Relaxed crystal structures

Er2Se2S (Immm), relaxed in r2SCAN+rVV10:
{"group": "Immm", "cell": {"a": 3.921, "b": 5.6, "c": 12.047}, "sites": [["Er", "4i", 0, 0, 0.157], ["Se", "4j", 0.5, 0, 0.3234], ["S", "2b", 0, 0.5, 0.5]]}

Ga2Se2S (Cc), relaxed in r2SCAN+rVV10:
{"group": "Cc", "cell": {"a": 6.573, "b": 11.534, "c": 6.628, "beta": 108.65}, "sites": [["Ga", "4a", 0.019, 0.4142, 0.006], ["Ga", "4a", 0.977, 0.7552, 0.0007], ["Se", "4a", 0.3455, 0.0778, 0.1195], ["Se", "4a", 0.3685, 0.7383, 0.1124], ["S", "4a", 0.3737, 0.4129, 0.1337]]}

Si2As2S (Cc), relaxed in r2SCAN+rVV10:
{"group": "Cc", "cell": {"a": 6.344, "b": 11.206, "c": 6.441, "beta": 108.22}, "sites": [["Si", "4a", 0.019, 0.4126, 0.006], ["Si", "4a", 0.9898, 0.7481, 0.0002], ["As", "4a", 0.3477, 0.0763, 0.123], ["As", "4a", 0.3828, 0.7331, 0.1141], ["S", "4a", 0.3757, 0.406, 0.1245]]}

Ge2As2S (Cc), relaxed in r2SCAN+rVV10:
{"group": "Cc", "cell": {"a": 6.489, "b": 11.455, "c": 6.624, "beta": 108.44}, "sites": [["Ge", "4a", 0.019, 0.41, 0.006], ["Ge", "4a", 0.9962, 0.7441, -0.002], ["As", "4a", 0.3403, 0.0746, 0.1206], ["As", "4a", 0.3935, 0.7244, 0.1131], ["S", "4a", 0.3849, 0.4054, 0.132]]}

Y2Te2S (Immm), relaxed in r2SCAN+rVV10:
{"group": "Immm", "cell": {"a": 4.058, "b": 6.118, "c": 12.462}, "sites": [["Y", "4i", 0, 0, 0.1524], ["Te", "4j", 0.5, 0, 0.3349], ["S", "2b", 0, 0.5, 0.5]]}

Zn2As2S (P2221), relaxed in r2SCAN+rVV10:
{"group": "P222_1", "cell": {"a": 5.645, "b": 7.566, "c": 5.209}, "sites": [["Zn", "2d", 0.5, 0.2999, 0.25], ["Zn", "2c", 0, 0.6632, 0.25], ["As", "4e", 0.1559, 0.1451, 0.084], ["S", "2b", 0.7249, 0.5, 0]]}

ZnAs2 (C2221), relaxed in r2SCAN+rVV10:
{"group": "C222_1", "cell": {"a": 5.918, "b": 9.192, "c": 5.277}, "sites": [["Zn", "4b", 0.5, 0.2172, 0.25], ["As", "8c", 0.146, 0.1206, 0.0855]]}

K2Se2S (Cmc21), relaxed in r2SCAN+rVV10:
{"group": "Cmc2_1", "cell": {"a": 7.508, "b": 10.45, "c": 7.42}, "sites": [["K", "4a", 0, 0.4095, 0.18], ["K", "4a", 0, 0.1012, 0.4245], ["Se", "8b", 0.24, 0.1563, 0.0406], ["S", "4a", 0, 0.1959, 0.8669]]}

Ba2Se2S (Cc), relaxed in r2SCAN+rVV10:
{"group": "Cc", "cell": {"a": 8.657, "b": 8.791, "c": 9.309, "beta": 117.91}, "sites": [["Ba", "4a", 0, 0.8521, 0], ["Ba", "4a", 0.3812, 0.8665, 0.804], ["Se", "4a", 0.1805, 0.881, 0.3977], ["Se", "4a", 0.6707, 0.022, 0.6731], ["S", "4a", 0.486, 0.1979, 0.6823]]}

K2Te2S (Cc), relaxed in r2SCAN+rVV10:
{"group": "Cc", "cell": {"a": 8.04, "b": 10.555, "c": 7.778, "beta": 89.06}, "sites": [["K", "4a", 0.01, 0.4233, 0.18], ["K", "4a", 0.9625, 0.1025, 0.3784], ["Te", "4a", 0.9536, 0.223, 0.814], ["Te", "4a", 0.2241, 0.143, 0.022], ["S", "4a", 0.7289, 0.1589, 0.0089]]}

K2Te2S (Cc), relaxed in r2SCAN:
{"group": "Cc", "cell": {"a": 8.101, "b": 10.715, "c": 7.914, "beta": 88.97}, "sites": [["K", "4a", 0.01, 0.4249, 0.18], ["K", "4a", 0.9715, 0.1029, 0.3827], ["Te", "4a", 0.9544, 0.2199, 0.8178], ["Te", "4a", 0.2244, 0.148, 0.0216], ["S", "4a", 0.7298, 0.156, 0.0051]]}

Rb2Te2S (Cc), relaxed in r2SCAN:
{"group": "Cc", "cell": {"a": 8.259, "b": 11.215, "c": 8.211, "beta": 90.61}, "sites": [["Rb", "4a", 0.01, 0.4255, 0.18], ["Rb", "4a", 0.9799, 0.1028, 0.3836], ["Te", "4a", 0.958, 0.2184, 0.827], ["Te", "4a", 0.2284, 0.1533, 0.0221], ["S", "4a", 0.7416, 0.1622, 0.0072]]}

Rb2Te2S (Cc), relaxed in r2SCAN+rVV10:
{"group": "Cc", "cell": {"a": 8.164, "b": 11.06, "c": 8.074, "beta": 90.4}, "sites": [["Rb", "4a", 0.01, 0.4247, 0.18], ["Rb", "4a", 0.9707, 0.1021, 0.3809], ["Te", "4a", 0.9566, 0.2212, 0.8226], ["Te", "4a", 0.2271, 0.1488, 0.0225], ["S", "4a", 0.7381, 0.1661, 0.0099]]}
